Relaxed structures from a DFT study of Cl substituting for Ru at the coincidence interface of RuAl(110) with Ti(0001)

They can include metastable forms and reference structures, such as a clean host or a free molecule. Learned potentials proposed many of the starting structures, and made any amorphous part.

A periodic cell (Al60Ru60Ti72), relaxed in r2SCAN with the first 38 atoms held:
192
Lattice="8.9482 4.2182 0 -2.9827 12.6547 0 -0.1492 -0.9537 22.2344" pbc="T T T"
Ti 2.856 1.254 19.24
Ti 2.778 13.701 19.25
Ti -0.05 1.439 19.283
Ti -1.22 3.969 19.327
Ti 4.975 8.47 19.323
Ti 6.72 10.925 19.283
Ti 3.974 11.203 19.319
Ti 5.659 13.474 19.33
Ti 6.041 5.853 19.366
Ti 3.259 6.085 19.406
Ti 0.498 6.358 19.377
Ti 2.273 8.807 19.404
Ti -0.477 9.043 19.405
Ti 7.348 3.346 19.546
Ti 4.458 3.516 19.536
Ti 1.592 3.727 19.467
Ti 1.17 11.446 19.471
Ti -1.696 11.624 19.53
Ru 5.856 7.551 21.419
Ru 5.816 11.782 21.43
Ru -0.094 3.385 21.458
Ru 2.894 3.369 21.535
Ru -0.136 7.584 21.454
Ru 2.866 7.565 21.456
Ru -0.166 11.747 21.544
Ru 2.815 11.728 21.479
Ru -0.139 -0.886 21.566
Ru 5.859 3.344 21.566
Al 1.38 1.241 21.705
Al 4.337 1.221 21.696
Al -1.605 5.46 21.748
Al 4.301 13.88 21.736
Al 4.407 5.44 21.793
Al 7.379 5.45 21.752
Al 1.424 5.458 21.792
Al -1.681 9.682 21.786
Al 1.304 9.677 21.804
Al 4.324 9.673 21.759
Ru 0.03 2.186 1.523
Ru 2.999 2.177 1.505
Al 1.516 4.289 1.512
Al 4.5 4.282 1.537
Al 7.472 4.284 1.543
Ru 0.022 6.393 1.537
Ru 6.005 6.4 1.549
Al -1.488 8.5 1.499
Al 1.506 8.503 1.504
Al 4.496 8.506 1.495
Al 7.484 8.509 1.49
Ru 2.994 10.608 1.546
Ru 5.982 10.609 1.529
Al -1.485 12.723 1.538
Al 1.497 12.719 1.518
Al 4.473 12.716 1.494
Ru 2.984 14.821 1.514
Ru 5.955 14.821 1.537
Ru 3.018 6.393 1.562
Ru -0.006 10.607 1.559
Ru 0.006 0.06 3.631
Al 4.477 2.166 3.646
Ru 0.013 4.276 3.616
Ru 2.995 4.278 3.626
Ru 5.979 4.275 3.633
Ru 0.012 8.491 3.616
Ru 2.993 8.489 3.619
Ru 5.979 8.497 3.613
Ru 0.004 12.711 3.626
Ru 2.988 12.711 3.62
Ru 5.967 12.704 3.61
Al 1.508 2.168 3.651
Al -1.468 6.384 3.65
Al 1.502 6.384 3.675
Al 4.496 6.386 3.676
Al 7.474 6.387 3.665
Al -1.504 10.598 3.656
Al 1.496 10.6 3.661
Al 4.48 10.598 3.655
Al 4.475 14.818 3.656
Al 1.5 4.274 5.721
Al 4.489 4.271 5.732
Al 7.464 4.269 5.743
Al -1.49 8.487 5.713
Al 1.508 8.486 5.745
Al 4.468 8.489 5.732
Al 7.461 8.486 5.723
Ru -0.016 10.591 5.746
Ru 5.988 10.592 5.735
Al -1.495 12.708 5.734
Al 1.486 12.702 5.721
Al 4.475 12.704 5.719
Ru 0.005 2.162 5.76
Ru 2.989 2.16 5.756
Ru 0.004 6.384 5.777
Ru 2.993 6.386 5.781
Ru 5.972 6.383 5.772
Ru 2.982 10.592 5.751
Ru 2.986 14.812 5.755
Ru 5.968 14.815 5.763
Al 1.489 2.149 7.847
Al 4.483 2.153 7.846
Ru 0.002 4.263 7.835
Ru 2.996 4.262 7.843
Ru 5.945 8.461 7.847
Al 1.44 10.584 7.795
Al 4.521 10.602 7.769
Ru 5.973 12.714 7.83
Ru 0.003 0.035 7.881
Ru 5.976 4.267 7.873
Al -1.514 6.36 7.881
Al 1.501 6.374 7.883
Al 4.469 6.367 7.898
Al 7.459 6.365 7.873
Ru -0.012 8.476 7.857
Al -1.483 10.592 7.891
Ru -0.014 12.693 7.854
Ru 2.961 12.655 7.866
Al 4.469 14.812 7.856
Ru 2.991 8.534 7.969
Al 1.519 4.223 9.838
Al 7.458 8.432 9.832
Al 1.425 12.787 9.848
Al 4.471 12.807 9.8
Al 4.503 4.24 9.886
Al 7.471 4.249 9.922
Al 1.369 8.331 9.896
Al -1.534 8.46 9.858
Al -1.499 12.706 9.902
Al 4.536 8.349 9.964
Ru 0.013 2.165 10.078
Ru 2.973 2.173 10.054
Ti 3.033 10.527 10.087
Ru 5.818 10.587 10.095
Ru 2.969 14.809 10.082
Ru 5.991 14.796 10.14
Ru -0.067 6.276 10.164
Ru 2.954 6.303 10.197
Ru 5.979 6.353 10.154
Ru 0.151 10.574 10.248
Ti 4.417 2.077 12.094
Ti 1.523 2.205 12.094
Ti 7.579 6.627 12.131
Ti 4.349 14.542 12.137
Ti 0.272 4.778 12.235
Ti 6.373 9.279 12.214
Ti -1.698 10.076 12.228
Ti 5.538 12.013 12.153
Ti 2.682 12.262 12.242
Ti 3.112 4.569 12.31
Ti 4.748 6.878 12.342
Ti 2.093 7.127 12.326
Ti -0.687 7.409 12.275
Ru 3.82 9.611 12.317
Ti -0.074 12.366 12.289
Ti -0.019 -0.081 12.371
Ti 6.002 4.372 12.373
Ti 1.224 9.802 12.373
Ti 2.926 1.317 14.516
Ti 0.079 1.562 14.544
Ti -1.125 4.076 14.543
Ti 3.94 11.087 14.502
Ti 5.609 13.518 14.499
Ti 2.794 13.751 14.502
Ti 7.398 3.405 14.641
Ti 4.544 3.619 14.624
Ti 1.706 3.825 14.596
Ti 6.225 5.981 14.599
Ti 0.6 6.401 14.618
Ti -0.501 9.02 14.579
Ti 6.744 10.909 14.563
Ti -1.659 11.625 14.638
Ti 3.391 6.116 14.692
Ti 5.026 8.514 14.666
Ti 2.299 8.703 14.739
Ti 1.132 11.394 14.68
Ti 4.355 1.97 16.971
Ti 1.488 2.196 16.991
Ti 7.606 6.647 16.991
Ti -0.761 7.415 17.003
Ti 6.507 9.279 17.013
Ti 3.704 9.549 16.983
Ti -1.898 9.963 17.017
Ti 5.344 11.873 16.95
Ti 2.545 12.071 17.007
Ti 4.232 14.421 17.001
Ti -0.127 -0.17 17.098
Ti 5.982 4.272 17.114
Ti 3.161 4.493 17.123
Ti 0.357 4.777 17.058
Ti 4.806 6.885 17.052
Ti 2.021 7.133 17.083
Ti 0.897 9.756 17.062
Ti -0.281 12.275 17.07

A periodic cell (Al60ClRu59Ti72), relaxed in r2SCAN with the first 38 atoms held:
192
Lattice="8.9482 4.2182 0 -2.9827 12.6547 0 -0.1492 -0.9537 22.2344" pbc="T T T"
Ti 2.856 1.254 19.24
Ti 2.778 13.701 19.25
Ti -0.05 1.439 19.283
Ti -1.22 3.969 19.327
Ti 4.975 8.47 19.323
Ti 6.72 10.925 19.283
Ti 3.974 11.203 19.319
Ti 5.659 13.474 19.33
Ti 6.041 5.853 19.366
Ti 3.259 6.085 19.406
Ti 0.498 6.358 19.377
Ti 2.273 8.807 19.404
Ti -0.477 9.043 19.405
Ti 7.348 3.346 19.546
Ti 4.458 3.516 19.536
Ti 1.592 3.727 19.467
Ti 1.17 11.446 19.471
Ti -1.696 11.624 19.53
Ru 5.856 7.551 21.419
Ru 5.816 11.782 21.43
Ru -0.094 3.385 21.458
Ru 2.894 3.369 21.535
Ru -0.136 7.584 21.454
Ru 2.866 7.565 21.456
Ru -0.166 11.747 21.544
Ru 2.815 11.728 21.479
Ru -0.139 -0.886 21.566
Ru 5.859 3.344 21.566
Al 1.38 1.241 21.705
Al 4.337 1.221 21.696
Al -1.605 5.46 21.748
Al 4.301 13.88 21.736
Al 4.407 5.44 21.793
Al 7.379 5.45 21.752
Al 1.424 5.458 21.792
Al -1.681 9.682 21.786
Al 1.304 9.677 21.804
Al 4.324 9.673 21.759
Ru 0.033 2.183 1.521
Ru 3 2.176 1.503
Al 1.521 4.289 1.508
Al 4.501 4.283 1.536
Al 7.474 4.283 1.545
Ru 0.021 6.394 1.536
Ru 6.008 6.4 1.546
Al -1.491 8.5 1.492
Al 1.504 8.504 1.496
Al 4.5 8.507 1.488
Al 7.487 8.509 1.487
Ru 2.995 10.61 1.546
Ru 5.983 10.61 1.528
Al -1.486 12.722 1.537
Al 1.496 12.718 1.512
Al 4.476 12.716 1.492
Ru 2.985 14.822 1.514
Ru 5.956 14.821 1.539
Ru 3.019 6.395 1.558
Ru -0.008 10.607 1.556
Ru 0.01 0.054 3.634
Al 1.511 2.166 3.646
Al 4.481 2.166 3.643
Ru 0.023 4.278 3.609
Ru 3.001 4.276 3.625
Ru 5.98 4.276 3.634
Ru 0.005 8.488 3.606
Ru 2.994 8.494 3.603
Ru 5.984 8.496 3.602
Ru 0.005 12.71 3.623
Ru 2.985 12.707 3.611
Ru 5.971 12.708 3.609
Al -1.475 6.383 3.658
Al 1.507 6.385 3.663
Al 4.497 6.386 3.668
Al 7.484 6.385 3.656
Al -1.492 10.598 3.668
Al 1.485 10.599 3.655
Al 4.488 10.6 3.659
Al 4.474 14.817 3.655
Al 1.512 4.272 5.722
Al 4.491 4.275 5.739
Al 7.464 4.269 5.745
Al -1.476 8.485 5.714
Al 1.489 8.486 5.71
Al 4.477 8.495 5.697
Al 7.488 8.492 5.696
Ru 2.964 10.594 5.737
Al -1.493 12.703 5.734
Al 1.484 12.708 5.717
Al 4.466 12.699 5.698
Ru 0.014 2.159 5.752
Ru 2.991 2.162 5.752
Ru 0.016 6.38 5.766
Ru 2.992 6.385 5.763
Ru 5.983 6.383 5.753
Ru 0.001 10.593 5.768
Ru 5.985 10.595 5.762
Ru 2.984 14.817 5.751
Ru 5.969 14.811 5.761
Al 1.498 2.151 7.841
Al 4.476 2.155 7.839
Ru 0.018 4.269 7.831
Ru 2.981 8.488 7.834
Ru 5.988 8.471 7.802
Al 4.449 10.585 7.778
Ru 2.971 12.685 7.826
Ru 5.949 12.697 7.82
Ru 0.001 0.029 7.88
Ru 3.001 4.265 7.863
Ru 5.979 4.272 7.886
Al -1.476 6.373 7.889
Al 1.507 6.366 7.886
Al 4.482 6.352 7.856
Al 7.483 6.362 7.855
Ru 0.007 8.473 7.857
Al -1.488 10.578 7.887
Al 1.48 10.587 7.89
Ru -0.015 12.691 7.851
Al 4.462 14.819 7.852
Al 4.443 8.313 9.757
Al -1.505 8.456 9.831
Al 7.556 8.459 9.834
Al 1.444 12.706 9.843
Al 4.367 12.803 9.798
Al 1.533 4.227 9.865
Al 4.504 4.285 9.911
Al 7.467 4.253 9.936
Al 1.502 8.468 9.893
Al -1.519 12.671 9.899
Ru 0.037 2.145 10.06
Ru 2.983 2.144 10.054
Ru 6.022 6.439 10.092
Ru 5.942 14.728 10.117
Ru 2.936 14.827 10.065
Ru 2.988 6.343 10.17
Ru 0.043 6.362 10.197
Ru -0.011 10.575 10.192
Ru 2.942 10.585 10.174
Cl 5.322 10.438 10.703
Ti 4.409 2.063 12.088
Ti 1.531 2.207 12.084
Ti 7.606 6.592 12.108
Ti 4.316 14.55 12.108
Ti 4.767 6.786 12.219
Ti -1.773 10.059 12.225
Ti 2.688 12.208 12.245
Ti 3.093 4.548 12.332
Ti 0.234 4.752 12.263
Ti -0.664 7.447 12.302
Ti 3.68 9.408 12.326
Ti 1.029 9.85 12.331
Ti -0.114 12.388 12.296
Ti -0.029 -0.084 12.381
Ti 6.01 4.334 12.387
Ti 1.995 7.056 12.368
Ti 6.493 9.142 12.351
Ti 5.469 12.041 12.362
Ti 2.931 1.338 14.516
Ti 0.097 1.559 14.545
Ti 6.73 10.881 14.548
Ti 2.8 13.772 14.495
Ti 4.551 3.645 14.642
Ti 1.727 3.858 14.62
Ti -1.079 4.051 14.628
Ti 6.234 5.995 14.568
Ti 3.418 6.177 14.633
Ti 5.041 8.494 14.618
Ti 2.23 8.739 14.65
Ti -0.551 9.032 14.589
Ti 3.917 11.129 14.556
Ti 1.145 11.412 14.633
Ti -1.65 11.632 14.634
Ti 5.603 13.571 14.559
Ti 7.402 3.425 14.659
Ti 0.581 6.388 14.651
Ti 4.349 1.975 16.971
Ti 1.48 2.203 16.988
Ti 7.596 6.621 17.004
Ti 4.816 6.878 17.036
Ti -0.773 7.405 17.007
Ti 6.491 9.277 17.027
Ti 3.688 9.526 17.017
Ti -1.902 9.975 17.038
Ti 5.348 11.867 16.98
Ti 2.532 12.074 17.016
Ti 4.212 14.413 17.006
Ti -0.122 -0.177 17.102
Ti 5.979 4.273 17.122
Ti 3.156 4.504 17.123
Ti 0.359 4.774 17.086
Ti 2.023 7.144 17.075
Ti 0.896 9.762 17.051
Ti -0.286 12.275 17.073

A slab (Al60ClRu59Ti72, net moment 19.4 μB), relaxed in r2SCAN with the first 38 atoms held:
192
Lattice="8.9482 4.2182 0 -2.9827 12.6547 0 0 0 32.91" pbc="T T F"
Ti -0.05 1.439 13.501
Ti 7.728 8.187 13.545
Ti 4.975 8.47 13.54
Ti 6.72 10.925 13.5
Ti 3.974 11.203 13.536
Ti 5.659 13.474 13.548
Ti 2.778 13.701 13.467
Ti -0.127 13.909 13.457
Ti 6.041 5.853 13.583
Ti 3.259 6.085 13.623
Ti 0.498 6.358 13.594
Ti 2.273 8.807 13.621
Ti -0.477 9.043 13.622
Ti 1.592 3.727 13.684
Ti 1.17 11.446 13.688
Ti -1.696 11.624 13.747
Ti 4.458 3.516 13.753
Ti 4.365 16.001 13.763
Ru 5.856 7.551 15.637
Ru 5.816 11.782 15.647
Ru -0.094 3.385 15.675
Ru -0.136 7.584 15.672
Ru 2.866 7.565 15.673
Ru 2.815 11.728 15.696
Ru 5.859 3.344 15.783
Ru 2.894 3.369 15.753
Ru -0.166 11.747 15.761
Ru 5.826 15.987 15.783
Al 1.38 1.241 15.922
Al 1.354 13.876 15.913
Al 4.407 5.44 16.011
Al 7.379 5.45 15.969
Al 1.424 5.458 16.01
Al -1.681 9.682 16.003
Al 1.304 9.677 16.021
Al 4.324 9.673 15.977
Al 7.343 9.678 15.965
Al 4.301 13.88 15.953
Cl 2.347 10.411 4.563
Ti 3.706 9.44 6.426
Ti 0.855 9.682 6.433
Ti 2.516 12.088 6.408
Ti 1.515 2.224 6.51
Ti 7.647 6.652 6.502
Ti 4.824 6.888 6.547
Ti -0.767 7.368 6.536
Ti -1.914 9.955 6.541
Ti 5.386 11.846 6.544
Ti 1.361 14.628 6.538
Ti 5.997 4.299 6.558
Ti 3.194 4.528 6.569
Ti 0.359 4.775 6.561
Ti 2.021 7.072 6.59
Ti 6.491 9.235 6.555
Ti -0.344 12.305 6.593
Ti 4.191 14.396 6.55
Ti 5.819 16.711 6.569
Ti 0.085 1.473 8.746
Ti 3.88 11.074 8.69
Ti 1.089 11.302 8.725
Ti 2.74 13.631 8.741
Ti 4.562 3.577 8.821
Ti 1.739 3.814 8.806
Ti 6.212 5.926 8.763
Ti 3.395 6.14 8.812
Ti 0.56 6.38 8.811
Ti 7.862 8.241 8.783
Ti 5.03 8.508 8.781
Ti 2.24 8.739 8.753
Ti -0.55 8.985 8.77
Ti 6.721 10.849 8.768
Ti -1.758 11.541 8.838
Ti 5.579 13.447 8.773
Ti -0.089 13.915 8.773
Ti 4.37 16.006 8.831
Ti 1.461 2.199 11.227
Ti 7.582 6.619 11.226
Ti 4.799 6.875 11.247
Ti -0.788 7.4 11.229
Ti 6.481 9.263 11.244
Ti 3.676 9.516 11.203
Ti 0.891 9.743 11.232
Ti 5.316 11.847 11.192
Ti 2.502 12.048 11.203
Ti 4.212 14.403 11.238
Ti 1.356 14.636 11.224
Ti 5.971 4.268 11.324
Ti 3.151 4.506 11.326
Ti 0.347 4.78 11.291
Ti 2.008 7.146 11.271
Ti -1.911 9.944 11.261
Ti -0.295 12.251 11.274
Ti 5.83 16.687 11.303
Al 7.34 7.562 17.946
Ru -0.113 1.237 17.973
Al 1.374 3.341 17.967
Al 4.355 3.335 17.993
Ru -0.124 5.446 17.988
Ru 2.874 5.448 18.009
Ru 5.861 5.45 18.001
Al -1.633 7.552 17.954
Al 1.364 7.556 17.961
Al 4.355 7.559 17.953
Ru -0.147 9.661 18.013
Ru 2.851 9.663 17.999
Ru 5.837 9.663 17.98
Al -1.626 11.774 17.993
Al 1.355 11.769 17.973
Al 4.331 11.767 17.951
Ru -0.127 13.885 17.958
Ru 2.839 13.872 17.964
Ru 5.812 13.874 17.99
Al 4.346 15.99 17.998
Al 1.372 1.228 20.094
Ru -0.125 3.337 20.077
Ru 2.855 3.339 20.092
Ru 5.839 3.33 20.096
Al 1.368 5.448 20.11
Al 4.355 5.447 20.118
Al 7.339 5.445 20.106
Ru -0.13 7.554 20.077
Ru 2.859 7.553 20.079
Ru 5.843 7.556 20.076
Al -1.636 9.659 20.109
Al 1.369 9.66 20.119
Al 4.339 9.661 20.113
Al 7.331 9.665 20.099
Ru -0.128 11.771 20.093
Ru 2.85 11.771 20.085
Ru 5.828 11.768 20.078
Al 1.361 13.881 20.095
Al 4.33 13.878 20.102
Ru 5.837 15.991 20.09
Ru -0.124 1.228 22.209
Al 1.364 3.336 22.19
Al 4.345 3.337 22.196
Ru -0.123 5.445 22.207
Ru 2.855 5.446 22.22
Ru 5.838 5.447 22.214
Al -1.623 7.554 22.184
Al 1.37 7.56 22.194
Al 4.342 7.559 22.194
Al 7.333 7.554 22.185
Ru -0.133 9.663 22.204
Ru 2.855 9.662 22.244
Ru 5.841 9.662 22.202
Al -1.623 11.772 22.193
Al 1.372 11.766 22.201
Al 4.338 11.766 22.198
Ru -0.124 13.881 22.21
Ru 2.852 13.882 22.216
Ru 5.827 13.88 22.208
Al 4.345 15.991 22.195
Al 1.367 1.229 24.306
Ru -0.128 3.331 24.29
Ru 2.851 3.339 24.291
Ru 5.84 3.335 24.292
Al 1.346 5.44 24.327
Al 4.356 5.438 24.325
Al 7.328 5.444 24.307
Ru -0.13 7.559 24.282
Ru 2.853 7.561 24.348
Ru 5.838 7.555 24.283
Al -1.626 9.664 24.297
Al 1.343 9.664 24.302
Al 4.366 9.661 24.302
Al 7.333 9.662 24.297
Ru -0.128 11.771 24.286
Ru 5.836 11.766 24.284
Al 1.354 13.889 24.322
Al 4.361 13.887 24.326
Ru 5.838 15.997 24.293
Ru 2.856 11.765 24.352
Ru -0.127 1.227 26.403
Al 4.346 3.336 26.385
Al 1.352 3.352 26.383
Ru -0.171 5.42 26.417
Ru 5.857 5.412 26.416
Ru 2.847 5.455 26.409
Al 1.291 7.491 26.361
Al 4.408 7.487 26.362
Al 7.322 7.516 26.371
Al -1.621 7.554 26.363
Ru -0.151 9.67 26.378
Ru 5.859 9.654 26.378
Al -1.612 11.808 26.375
Al 1.301 11.837 26.365
Al 4.417 11.834 26.364
Ru -0.147 13.914 26.414
Ru 2.861 13.87 26.408
Ru 5.877 13.905 26.417
Al 4.357 15.973 26.385

A slab (Al60ClRu59Ti72, net moment 20.4 μB), relaxed in r2SCAN with the first 38 atoms held:
192
Lattice="8.9482 4.2182 0 -2.9827 12.6547 0 0 0 32.91" pbc="T T F"
Ti -0.05 1.439 13.501
Ti 7.728 8.187 13.545
Ti 4.975 8.47 13.54
Ti 6.72 10.925 13.5
Ti 3.974 11.203 13.536
Ti 5.659 13.474 13.548
Ti 2.778 13.701 13.467
Ti -0.127 13.909 13.457
Ti 6.041 5.853 13.583
Ti 3.259 6.085 13.623
Ti 0.498 6.358 13.594
Ti 2.273 8.807 13.621
Ti -0.477 9.043 13.622
Ti 1.592 3.727 13.684
Ti 1.17 11.446 13.688
Ti -1.696 11.624 13.747
Ti 4.458 3.516 13.753
Ti 4.365 16.001 13.763
Ru 5.856 7.551 15.637
Ru 5.816 11.782 15.647
Ru -0.094 3.385 15.675
Ru -0.136 7.584 15.672
Ru 2.866 7.565 15.673
Ru 2.815 11.728 15.696
Ru 5.859 3.344 15.783
Ru 2.894 3.369 15.753
Ru -0.166 11.747 15.761
Ru 5.826 15.987 15.783
Al 1.38 1.241 15.922
Al 1.354 13.876 15.913
Al 4.407 5.44 16.011
Al 7.379 5.45 15.969
Al 1.424 5.458 16.01
Al -1.681 9.682 16.003
Al 1.304 9.677 16.021
Al 4.324 9.673 15.977
Al 7.343 9.678 15.965
Al 4.301 13.88 15.953
Ti 1.516 2.212 6.514
Ti 7.644 6.651 6.512
Ti 4.829 6.88 6.53
Ti 2.022 7.126 6.535
Ti -0.786 7.367 6.515
Ti 6.493 9.223 6.527
Ti 3.681 9.455 6.524
Ti 0.881 9.702 6.537
Ti -1.93 9.942 6.522
Ti 5.337 11.819 6.499
Ti 2.509 12.052 6.51
Ti -0.307 12.278 6.54
Ti 4.188 14.4 6.515
Ti 1.356 14.638 6.521
Ti 5.999 4.295 6.557
Ti 3.183 4.542 6.561
Ti 0.365 4.779 6.551
Ti 5.829 16.716 6.557
Ti 6.708 10.844 8.742
Ti 3.889 11.078 8.738
Ti 5.565 13.433 8.745
Ti 2.745 13.664 8.74
Ti 0.077 1.471 8.754
Ti 4.551 3.585 8.815
Ti 1.738 3.805 8.802
Ti 6.204 5.918 8.766
Ti 3.38 6.156 8.788
Ti 0.571 6.391 8.778
Ti 7.867 8.251 8.78
Ti 5.052 8.492 8.782
Ti 2.238 8.73 8.796
Ti -0.573 8.971 8.778
Ti 1.073 11.313 8.781
Ti -1.745 11.54 8.807
Ti -0.085 13.895 8.751
Ti 4.38 16 8.817
Ti 1.462 2.2 11.226
Ti 7.579 6.622 11.224
Ti 4.794 6.871 11.242
Ti -0.788 7.393 11.222
Ti 6.478 9.264 11.24
Ti 3.678 9.511 11.231
Ti 5.326 11.85 11.19
Ti 2.502 12.054 11.225
Ti 4.212 14.399 11.231
Ti 1.352 14.634 11.218
Ti 5.974 4.261 11.32
Ti 3.152 4.507 11.323
Ti 0.347 4.778 11.287
Ti 2.005 7.14 11.266
Ti 0.888 9.743 11.263
Ti -1.913 9.948 11.252
Ti -0.303 12.254 11.272
Ti 5.828 16.686 11.3
Al 7.34 7.563 17.945
Ru -0.112 1.238 17.973
Al 1.375 3.342 17.968
Al 4.355 3.336 17.993
Ru -0.124 5.447 17.987
Ru 2.874 5.449 18.009
Ru 5.861 5.451 18.001
Al -1.633 7.553 17.953
Al 1.364 7.557 17.959
Al 4.354 7.561 17.952
Ru -0.147 9.663 18.012
Ru 2.851 9.665 17.999
Ru 5.836 9.665 17.981
Al -1.624 11.775 17.994
Al 1.355 11.771 17.973
Al 4.329 11.769 17.952
Ru -0.127 13.886 17.958
Ru 2.839 13.874 17.964
Ru 5.814 13.875 17.991
Al 4.349 15.992 18
Al 1.377 1.229 20.096
Ru -0.126 3.336 20.074
Ru 2.857 3.339 20.093
Ru 5.84 3.332 20.094
Al 1.367 5.447 20.11
Al 4.354 5.447 20.117
Al 7.339 5.446 20.105
Ru -0.128 7.553 20.074
Ru 2.856 7.553 20.078
Ru 5.841 7.557 20.074
Al -1.63 9.659 20.111
Al 1.369 9.66 20.117
Al 4.334 9.662 20.115
Al 7.33 9.666 20.098
Ru -0.126 11.771 20.097
Ru 2.846 11.773 20.087
Ru 5.826 11.768 20.075
Al 1.359 13.882 20.096
Al 4.33 13.879 20.098
Ru 5.843 15.991 20.094
Ru -0.12 1.226 22.206
Al 1.364 3.336 22.187
Al 4.349 3.337 22.196
Ru -0.126 5.446 22.208
Ru 2.854 5.446 22.221
Ru 5.836 5.45 22.212
Al -1.619 7.558 22.174
Al 1.366 7.559 22.197
Al 4.335 7.561 22.19
Al 7.334 7.552 22.18
Ru -0.123 9.668 22.208
Ru 2.846 9.664 22.244
Ru 5.839 9.662 22.201
Al -1.605 11.773 22.209
Al 1.368 11.77 22.219
Al 4.331 11.766 22.191
Ru -0.12 13.88 22.215
Ru 2.854 13.885 22.212
Ru 5.828 13.883 22.2
Al 4.344 15.995 22.191
Al 1.369 1.227 24.302
Ru -0.131 3.334 24.283
Ru 2.853 3.339 24.286
Ru 5.85 3.341 24.291
Al 1.344 5.441 24.329
Al 4.354 5.438 24.324
Al 7.333 5.448 24.302
Ru -0.144 7.557 24.28
Ru 5.833 7.556 24.272
Al -1.621 9.665 24.274
Al 1.335 9.657 24.339
Al 4.351 9.664 24.297
Al 7.322 9.659 24.299
Ru -0.107 11.758 24.349
Ru 5.829 11.765 24.261
Al 1.366 13.892 24.322
Al 4.366 13.89 24.315
Ru 5.843 16 24.282
Ru 2.849 7.566 24.352
Ru 2.859 11.763 24.368
Al 1.283 7.449 26.346
Al -1.643 7.515 26.341
Al 4.424 11.866 26.348
Ru -0.121 1.249 26.4
Al 1.336 3.377 26.382
Al 4.36 3.353 26.387
Ru -0.195 5.413 26.418
Ru 2.85 5.442 26.411
Ru 5.871 5.406 26.408
Al 4.405 7.462 26.357
Al 7.306 7.522 26.365
Ru 5.82 9.647 26.374
Al -1.622 11.843 26.362
Al 1.348 11.912 26.428
Ru 2.894 13.922 26.403
Ru 5.925 13.897 26.388
Ru -0.148 13.962 26.403
Al 4.403 15.984 26.396
Ru -0.189 9.583 26.465
Cl 1.289 10.478 28.198
